Cs2Ga2BrCl5 (P1)

This crystal was modelled from CsGaCl3 (P-1; itself a constructed crystal) by replacing 16.7% of the Cl by Br in an ordered pattern.

PBEsol: plane-wave DFT (our DFT code), gave the structure
HSE06: hybrid DFT (our DFT code), at the PBEsol geometry
DD-RSH-CAM: dielectric-dependent hybrid DFT (VASP), at the PBEsol geometry

Computing times, on virtual CPUs of a shared AMD EPYC server
Method | k-points | One run
PBEsol (our DFT code) | 4×4×3 | 67 s on 1 CPU
HSE06 (our DFT code) | 3×2×2 | 80 s on 1 CPU
DD-RSH-CAM (VASP) | 3×2×2 | not given
One run is the wall time to compute the 10-atom cell from scratch, at fixed geometry with those k-points, plus any analysis of its bands, orbitals and charges, which differs between methods. One run of DD-RSH-CAM (VASP) leaves out the run for its permittivity.

The formation energy's elemental references include the Br2 molecule. DD-RSH-CAM is a range-separated dielectric-dependent hybrid on PBE, with full exact exchange at short range and a share 1/ε∞ at long range. Its range is here the published mean, and isn't fitted. By the cell's electronic permittivity in r2SCAN, 1/ε∞ is 37.3%.

{"space_group": "P1 (No. 1)", "abc_angstrom": [6.19, 7.222, 8.358], "angles": [112.24, 93.96, 90.08], "sites": [["Br", "1a", 0.81, 0.7329, 0.8477], ["Cl", "1a", 0.1718, 0.2689, 0.1565], ["Cl", "1a", 0.7538, 0.1164, 0.3492], ["Cl", "1a", 0.2517, 0.8816, 0.6505], ["Cl", "1a", 0.7143, 0.5497, 0.2246], ["Cl", "1a", 0.284, 0.4463, 0.7748], ["Ga", "1a", 0.9294, 0.3911, 0.3554], ["Ga", "1a", 0.0755, 0.6057, 0.64], ["Cs", "1a", 0.7774, 0.2012, 0.8003], ["Cs", "1a", 0.232, 0.8062, 0.2009]]}

Property | Method and value
Band gap (eV) | PBEsol gives 3.53, HSE06 gives 4.78, DD-RSH-CAM gives 6.76
Formation energy (eV/atom) | PBEsol gives −1.527
Volume per atom (Å³) | PBEsol gives 34.49
Mean static permittivity | PBEsol gives 6.1

In PBEsol the gap is direct; the conduction edge is mainly Ga s and Cl p. PBEsol in the program GPAW has no result, as it relaxes the crystal to another structure. r2SCAN in our DFT code has no result, as it relaxes the crystal to another structure.

At 0 K, PBEsol finds almost no stiffness against one strain.